Relaxed structures from a DFT study of the reaction W(CO)6 → W(CO)5* + CO* (dissociative adsorption) on bare Cu(111)

They can include metastable forms and reference structures, such as a clean host or a free molecule. Learned potentials proposed many of the starting structures, and made any amorphous part.

A slab (C6Cu64O6W), relaxed in r2SCAN+rVV10 with the first 32 atoms held:
77
Lattice="10.07 0 0 -5.035 8.7209 0 0 0 25" pbc="T T F"
Cu 0 1.454 6
Cu 2.518 1.454 6
Cu 5.035 1.454 6
Cu 7.553 1.454 6
Cu -1.259 3.634 6
Cu 1.259 3.634 6
Cu 3.776 3.634 6
Cu 6.294 3.634 6
Cu -2.517 5.814 6
Cu 0 5.814 6
Cu 2.517 5.814 6
Cu 5.035 5.814 6
Cu -3.776 7.994 6
Cu -1.259 7.994 6
Cu 1.259 7.994 6
Cu 3.776 7.994 6
Cu 1.259 0.727 8.056
Cu 3.776 0.727 8.056
Cu 6.294 0.727 8.056
Cu 8.811 0.727 8.056
Cu 0 2.907 8.056
Cu 2.517 2.907 8.056
Cu 5.035 2.907 8.056
Cu 7.552 2.907 8.056
Cu -1.259 5.087 8.056
Cu 1.259 5.087 8.056
Cu 3.776 5.087 8.056
Cu 6.294 5.087 8.056
Cu -2.518 7.267 8.056
Cu 0 7.267 8.056
Cu 2.518 7.267 8.056
Cu 5.035 7.267 8.056
Cu 2.508 0.013 10.098
Cu 5.026 0.022 10.115
Cu 7.548 0.003 10.09
Cu 10.066 0.002 10.09
Cu 1.264 2.202 10.121
Cu 3.781 2.183 10.109
Cu 6.282 2.187 10.119
Cu 8.807 2.182 10.089
Cu -0.005 4.368 10.078
Cu 2.518 4.36 10.101
Cu 5.035 4.356 10.109
Cu 7.53 4.357 10.114
Cu -1.251 6.536 10.101
Cu 1.25 6.542 10.079
Cu 3.76 6.526 10.121
Cu 6.278 6.542 10.098
Cu 7.567 1.445 12.107
Cu -0.001 1.452 12.13
Cu -1.266 3.627 12.095
Cu -2.529 5.837 12.113
Cu -3.786 8 12.132
Cu -1.285 7.992 12.113
Cu 1.261 8.003 12.096
Cu 3.777 7.996 12.131
Cu 5.032 1.447 12.22
Cu 2.518 1.461 12.151
Cu 1.233 3.642 12.176
Cu 3.755 3.646 12.158
Cu 6.298 3.64 12.219
Cu -0.031 5.832 12.174
Cu 2.497 5.832 12.176
Cu 5.029 5.809 12.151
C 1.193 5.123 13.583
W 4.959 2.953 14.527
C 5.469 0.975 14.606
C 6.926 3.503 14.612
O 1.219 5.109 14.748
C 3.012 2.404 14.899
O -2.062 3.794 14.896
C 4.458 4.912 14.9
O 0.726 8.613 14.884
O 1.973 2.092 15.271
O 4.208 5.969 15.269
C 5.161 2.833 16.506
O 5.295 2.755 17.64

A slab (C6Cu64O6W), relaxed in r2SCAN+rVV10 with the first 32 atoms held:
77
Lattice="10.07 0 0 -5.035 8.7209 0 0 0 25" pbc="T T F"
Cu 0 1.454 6
Cu 2.518 1.454 6
Cu 5.035 1.454 6
Cu 7.553 1.454 6
Cu -1.259 3.634 6
Cu 1.259 3.634 6
Cu 3.776 3.634 6
Cu 6.294 3.634 6
Cu -2.517 5.814 6
Cu 0 5.814 6
Cu 2.517 5.814 6
Cu 5.035 5.814 6
Cu -3.776 7.994 6
Cu -1.259 7.994 6
Cu 1.259 7.994 6
Cu 3.776 7.994 6
Cu 1.259 0.727 8.056
Cu 3.776 0.727 8.056
Cu 6.294 0.727 8.056
Cu 8.811 0.727 8.056
Cu 0 2.907 8.056
Cu 2.517 2.907 8.056
Cu 5.035 2.907 8.056
Cu 7.552 2.907 8.056
Cu -1.259 5.087 8.056
Cu 1.259 5.087 8.056
Cu 3.776 5.087 8.056
Cu 6.294 5.087 8.056
Cu -2.518 7.267 8.056
Cu 0 7.267 8.056
Cu 2.518 7.267 8.056
Cu 5.035 7.267 8.056
Cu 2.513 0.003 10.092
Cu 5.028 0.006 10.085
Cu 7.537 0.002 10.079
Cu 10.062 0 10.089
Cu 1.256 2.187 10.09
Cu 3.771 2.201 10.11
Cu 6.283 2.207 10.115
Cu 8.801 2.186 10.085
Cu -0.009 4.372 10.079
Cu 2.531 4.359 10.114
Cu 7.524 4.357 10.117
Cu -1.267 6.543 10.085
Cu 1.257 6.542 10.094
Cu 3.783 6.531 10.113
Cu 6.274 6.535 10.108
Cu 5.03 4.364 10.184
Cu 2.496 1.442 12.112
Cu 5.037 1.429 12.105
Cu 7.552 1.435 12.099
Cu -0.015 1.463 12.098
Cu -1.243 3.643 12.101
Cu 1.222 3.656 12.094
Cu -2.495 5.827 12.108
Cu -0.008 5.826 12.133
Cu 2.487 5.83 12.133
Cu -3.775 8.017 12.108
Cu -1.256 7.993 12.119
Cu 1.244 7.995 12.132
Cu 3.738 8.015 12.093
Cu 3.748 3.633 12.249
Cu 5.021 5.842 12.245
Cu 6.323 3.619 12.289
C 3.371 3.002 14.074
C 5.309 6.518 14.052
C 6.798 3.364 14.306
O 2.575 2.276 14.547
O 5.486 7.563 14.56
O 7.742 2.837 14.738
W 4.967 4.399 14.697
C 3.382 5.301 15.573
C 4.865 2.983 16.1
C 6.146 5.246 16.074
O 2.508 5.8 16.116
O 4.821 2.191 16.923
O -3.26 5.703 16.885

A slab (C6Cu64O6W), relaxed in r2SCAN+rVV10 with the first 32 atoms held:
77
Lattice="10.07 0 0 -5.035 8.7209 0 0 0 25" pbc="T T F"
Cu 0 1.454 6
Cu 2.518 1.454 6
Cu 5.035 1.454 6
Cu 7.552 1.454 6
Cu -1.259 3.634 6
Cu 1.259 3.634 6
Cu 3.776 3.634 6
Cu 6.294 3.634 6
Cu -2.518 5.814 6
Cu 0 5.814 6
Cu 2.518 5.814 6
Cu 5.035 5.814 6
Cu -3.776 7.994 6
Cu -1.259 7.994 6
Cu 1.259 7.994 6
Cu 3.776 7.994 6
Cu 1.259 0.727 8.056
Cu 3.776 0.727 8.056
Cu 6.294 0.727 8.056
Cu 8.811 0.727 8.056
Cu 0 2.907 8.056
Cu 2.518 2.907 8.056
Cu 5.035 2.907 8.056
Cu 7.552 2.907 8.056
Cu -1.259 5.087 8.056
Cu 1.259 5.087 8.056
Cu 3.776 5.087 8.056
Cu 6.294 5.087 8.056
Cu -2.518 7.267 8.056
Cu 0 7.267 8.056
Cu 2.518 7.267 8.056
Cu 5.035 7.267 8.056
Cu 2.509 0.004 10.1
Cu 5.028 0.005 10.098
Cu 7.544 0.005 10.103
Cu 10.061 0.005 10.1
Cu 1.251 2.185 10.1
Cu 3.768 2.186 10.102
Cu 6.286 2.184 10.101
Cu 8.803 2.184 10.102
Cu -0.008 4.366 10.099
Cu 2.51 4.365 10.103
Cu 5.026 4.365 10.101
Cu 7.545 4.366 10.101
Cu -1.267 6.545 10.103
Cu 1.25 6.545 10.099
Cu 3.768 6.545 10.099
Cu 6.287 6.546 10.101
Cu -0.008 1.459 12.136
Cu 2.507 1.458 12.136
Cu 5.025 1.458 12.135
Cu 7.542 1.46 12.141
Cu -1.268 3.64 12.134
Cu 1.245 3.639 12.135
Cu 3.767 3.64 12.141
Cu 6.284 3.64 12.136
Cu -2.528 5.819 12.14
Cu -0.008 5.819 12.137
Cu 2.507 5.823 12.136
Cu 5.024 5.82 12.134
Cu -3.787 8.002 12.136
Cu -1.267 8.003 12.135
Cu 1.247 7.999 12.136
Cu 3.768 7.998 12.136
O 7.64 1.373 15.169
O 3.592 3.636 15.157
O -2.498 6.032 15.163
C 7.142 2.218 15.757
C 4.57 3.653 15.75
C -2.974 5.173 15.75
W 6.271 3.686 16.889
C 5.46 2.235 18.089
C -2.126 3.723 18.073
C 5.405 5.123 18.065
O -1.192 3.746 18.731
O 4.92 5.924 18.719
O 5.009 1.429 18.761

A slab (C6Cu64O6W), relaxed in r2SCAN+rVV10 with the first 32 atoms held:
77
Lattice="10.07 0 0 -5.035 8.7209 0 0 0 25" pbc="T T F"
Cu 0 1.454 6
Cu 2.518 1.454 6
Cu 5.035 1.454 6
Cu 7.553 1.454 6
Cu -1.259 3.634 6
Cu 1.259 3.634 6
Cu 3.776 3.634 6
Cu 6.294 3.634 6
Cu -2.517 5.814 6
Cu 0 5.814 6
Cu 2.517 5.814 6
Cu 5.035 5.814 6
Cu -3.776 7.994 6
Cu -1.259 7.994 6
Cu 1.259 7.994 6
Cu 3.776 7.994 6
Cu 1.259 0.727 8.056
Cu 3.776 0.727 8.056
Cu 6.294 0.727 8.056
Cu 8.811 0.727 8.056
Cu 0 2.907 8.056
Cu 2.517 2.907 8.056
Cu 5.035 2.907 8.056
Cu 7.552 2.907 8.056
Cu -1.259 5.087 8.056
Cu 1.259 5.087 8.056
Cu 3.776 5.087 8.056
Cu 6.294 5.087 8.056
Cu -2.518 7.267 8.056
Cu 0 7.267 8.056
Cu 2.518 7.267 8.056
Cu 5.035 7.267 8.056
Cu 0.003 0 10.092
Cu 2.509 0.005 10.089
Cu 5.026 0.022 10.112
Cu 1.246 2.211 10.12
Cu 3.766 2.189 10.093
Cu 6.285 2.187 10.093
Cu 8.806 2.185 10.08
Cu 2.502 4.344 10.146
Cu -0.011 4.371 10.116
Cu 5.024 4.362 10.09
Cu 7.535 4.362 10.118
Cu -3.749 6.528 10.137
Cu -1.265 6.539 10.106
Cu 1.248 6.542 10.086
Cu 3.774 6.536 10.085
Cu 2.522 8.714 10.075
Cu -0.004 1.426 12.112
Cu 7.546 1.418 12.083
Cu 2.48 1.46 12.121
Cu -1.294 3.57 12.123
Cu 2.533 5.834 12.117
Cu 5.035 5.834 12.117
Cu 0.03 5.878 12.141
Cu -3.773 7.994 12.133
Cu -1.279 8.025 12.111
Cu 1.266 8.023 12.096
Cu 3.783 7.991 12.118
Cu 5.014 1.46 12.198
Cu 3.745 3.649 12.198
Cu 6.271 3.636 12.159
Cu 1.188 3.673 12.29
Cu -2.466 5.786 12.284
C 5.006 2.917 13.594
W -0.673 4.72 14.449
C -1.604 2.91 14.67
C 1.099 3.716 14.744
C -2.482 5.672 14.695
C 0.321 6.497 14.655
O 5.074 2.959 14.756
O 7.99 1.908 14.977
O 0.872 7.459 14.965
O -3.447 6.16 15.098
O 2.014 3.165 15.176
C -0.695 4.754 16.444
O -0.707 4.778 17.587

A slab (C6Cu64O6W), relaxed in r2SCAN+rVV10 with the first 32 atoms held:
77
Lattice="10.07 0 0 -5.035 8.7209 0 0 0 25" pbc="T T F"
Cu 0 1.454 6
Cu 2.518 1.454 6
Cu 5.035 1.454 6
Cu 7.553 1.454 6
Cu -1.259 3.634 6
Cu 1.259 3.634 6
Cu 3.776 3.634 6
Cu 6.294 3.634 6
Cu -2.517 5.814 6
Cu 0 5.814 6
Cu 2.517 5.814 6
Cu 5.035 5.814 6
Cu -3.776 7.994 6
Cu -1.259 7.994 6
Cu 1.259 7.994 6
Cu 3.776 7.994 6
Cu 1.259 0.727 8.056
Cu 3.776 0.727 8.056
Cu 6.294 0.727 8.056
Cu 8.811 0.727 8.056
Cu 0 2.907 8.056
Cu 2.517 2.907 8.056
Cu 5.035 2.907 8.056
Cu 7.552 2.907 8.056
Cu -1.259 5.087 8.056
Cu 1.259 5.087 8.056
Cu 3.776 5.087 8.056
Cu 6.294 5.087 8.056
Cu -2.518 7.267 8.056
Cu 0 7.267 8.056
Cu 2.518 7.267 8.056
Cu 5.035 7.267 8.056
Cu 2.509 0.004 10.089
Cu 5.033 0.007 10.105
Cu 7.539 0.006 10.116
Cu 1.261 2.178 10.092
Cu 3.802 2.163 10.138
Cu 6.283 2.194 10.12
Cu 8.804 2.182 10.082
Cu 0.008 4.361 10.075
Cu 2.52 4.365 10.085
Cu 5.028 4.37 10.089
Cu 7.542 4.365 10.093
Cu -1.282 6.538 10.112
Cu 1.253 6.549 10.084
Cu 6.281 6.546 10.093
Cu 3.782 6.562 10.146
Cu 5.002 8.716 10.12
Cu 0.022 1.47 12.111
Cu 2.518 1.451 12.133
Cu 7.589 1.516 12.128
Cu 1.265 3.631 12.118
Cu 3.758 3.625 12.117
Cu -1.23 3.66 12.084
Cu -0.02 5.795 12.096
Cu 2.507 5.791 12.118
Cu 1.219 7.937 12.135
Cu -3.801 8.024 12.122
Cu -1.294 7.996 12.112
Cu 6.279 3.653 12.157
Cu -2.533 5.831 12.198
Cu 5.006 5.835 12.199
Cu 5.083 1.421 12.286
Cu 3.706 8.035 12.288
C 6.27 5.108 13.593
W 6.889 0.403 14.452
C 7.997 2.112 14.649
C 5.155 1.485 14.691
C 0.815 7.374 14.679
O 6.27 5.024 14.755
C 3.599 8.077 14.755
O -1.44 3.025 14.949
O 0.262 6.416 14.996
O 4.243 2.068 15.092
O 4.524 7.542 15.188
C 6.857 0.44 16.446
O 6.838 0.464 17.589

A slab (C6Cu64O6W), relaxed in r2SCAN+rVV10 with the first 32 atoms held:
77
Lattice="10.07 0 0 -5.035 8.7209 0 0 0 25" pbc="T T F"
Cu 0 1.454 6
Cu 2.518 1.454 6
Cu 5.035 1.454 6
Cu 7.553 1.454 6
Cu -1.259 3.634 6
Cu 1.259 3.634 6
Cu 3.776 3.634 6
Cu 6.294 3.634 6
Cu -2.517 5.814 6
Cu 0 5.814 6
Cu 2.517 5.814 6
Cu 5.035 5.814 6
Cu -3.776 7.994 6
Cu -1.259 7.994 6
Cu 1.259 7.994 6
Cu 3.776 7.994 6
Cu 1.259 0.727 8.056
Cu 3.776 0.727 8.056
Cu 6.294 0.727 8.056
Cu 8.811 0.727 8.056
Cu 0 2.907 8.056
Cu 2.517 2.907 8.056
Cu 5.035 2.907 8.056
Cu 7.552 2.907 8.056
Cu -1.259 5.087 8.056
Cu 1.259 5.087 8.056
Cu 3.776 5.087 8.056
Cu 6.294 5.087 8.056
Cu -2.518 7.267 8.056
Cu 0 7.267 8.056
Cu 2.518 7.267 8.056
Cu 5.035 7.267 8.056
Cu 2.51 0.006 10.093
Cu 5.034 0.005 10.086
Cu 7.55 0.029 10.123
Cu 10.064 0.005 10.087
Cu -1.259 2.186 10.117
Cu 1.249 2.187 10.106
Cu 3.777 2.198 10.106
Cu 6.307 2.186 10.137
Cu -0.002 4.36 10.106
Cu 5.021 4.357 10.055
Cu 7.535 4.363 10.097
Cu -1.264 6.543 10.085
Cu 1.257 6.547 10.084
Cu 3.769 6.529 10.108
Cu 6.264 6.527 10.096
Cu 2.495 4.343 10.16
Cu 0.022 1.397 12.134
Cu 2.53 1.448 12.114
Cu 5.037 1.436 12.12
Cu -1.302 3.701 12.13
Cu 2.474 5.826 12.133
Cu -2.524 5.861 12.092
Cu -0.002 5.85 12.102
Cu -3.771 7.976 12.099
Cu -1.257 8.007 12.124
Cu 1.257 8.008 12.123
Cu 3.761 7.974 12.117
Cu 3.746 3.624 12.197
Cu 6.269 3.644 12.156
Cu 5.009 5.819 12.193
Cu 7.605 1.489 12.285
Cu 1.187 3.603 12.288
C 5.016 4.363 13.591
W -0.662 2.547 14.453
C -1.592 4.359 14.648
C 0.335 0.773 14.682
C 7.604 1.586 14.697
C 1.111 3.547 14.749
O 5.079 4.32 14.753
O -2.067 5.365 14.944
O -4.146 8.536 14.996
O 6.643 1.09 15.1
O 2.03 4.094 15.177
C -0.702 2.541 16.447
O -0.728 2.536 17.591

A slab (C6Cu64O6W), relaxed in r2SCAN+rVV10 with the first 32 atoms held:
77
Lattice="10.07 0 0 -5.035 8.7209 0 0 0 25" pbc="T T F"
Cu 0 1.454 6
Cu 2.518 1.454 6
Cu 5.035 1.454 6
Cu 7.552 1.454 6
Cu -1.259 3.634 6
Cu 1.259 3.634 6
Cu 3.776 3.634 6
Cu 6.294 3.634 6
Cu -2.518 5.814 6
Cu 0 5.814 6
Cu 2.518 5.814 6
Cu 5.035 5.814 6
Cu -3.776 7.994 6
Cu -1.259 7.994 6
Cu 1.259 7.994 6
Cu 3.776 7.994 6
Cu 1.259 0.727 8.056
Cu 3.776 0.727 8.056
Cu 6.294 0.727 8.056
Cu 8.811 0.727 8.056
Cu 0 2.907 8.056
Cu 2.518 2.907 8.056
Cu 5.035 2.907 8.056
Cu 7.552 2.907 8.056
Cu -1.259 5.087 8.056
Cu 1.259 5.087 8.056
Cu 3.776 5.087 8.056
Cu 6.294 5.087 8.056
Cu -2.518 7.267 8.056
Cu 0 7.267 8.056
Cu 2.518 7.267 8.056
Cu 5.035 7.267 8.056
Cu 2.525 0 10.075
Cu 5.037 0.005 10.086
Cu 7.546 0.009 10.09
Cu 10.06 0.004 10.093
Cu 1.235 2.178 10.112
Cu 3.77 2.189 10.086
Cu 6.3 2.201 10.147
Cu 8.798 2.185 10.094
Cu -0.009 4.365 10.089
Cu 2.516 4.367 10.106
Cu 5.021 4.366 10.116
Cu 7.519 4.356 10.12
Cu -1.257 6.538 10.093
Cu 1.283 6.524 10.138
Cu 6.287 6.543 10.082
Cu 3.766 6.556 10.119
Cu 2.496 1.433 12.096
Cu 5.024 1.431 12.118
Cu 1.222 3.636 12.112
Cu 3.735 3.577 12.139
Cu -1.284 3.663 12.122
Cu -2.496 5.831 12.112
Cu 0.001 5.811 12.133
Cu 5.072 5.876 12.125
Cu -3.749 8.019 12.084
Cu -1.253 7.991 12.119
Cu 1.24 7.985 12.118
Cu -0.016 1.47 12.198
Cu 7.523 1.474 12.199
Cu 3.762 8.013 12.159
Cu 6.223 3.674 12.287
Cu 2.566 5.784 12.283
C 8.784 0.746 13.595
W 4.38 4.764 14.453
C 3.328 3.022 14.666
C 2.656 5.86 14.7
C 5.487 6.472 14.667
O 8.785 0.663 14.757
C 6.128 3.72 14.751
O 2.763 2.068 14.977
O -3.954 7.387 14.97
O 1.753 6.456 15.102
O 7.06 3.197 15.183
C 4.344 4.775 16.447
O 4.321 4.78 17.591
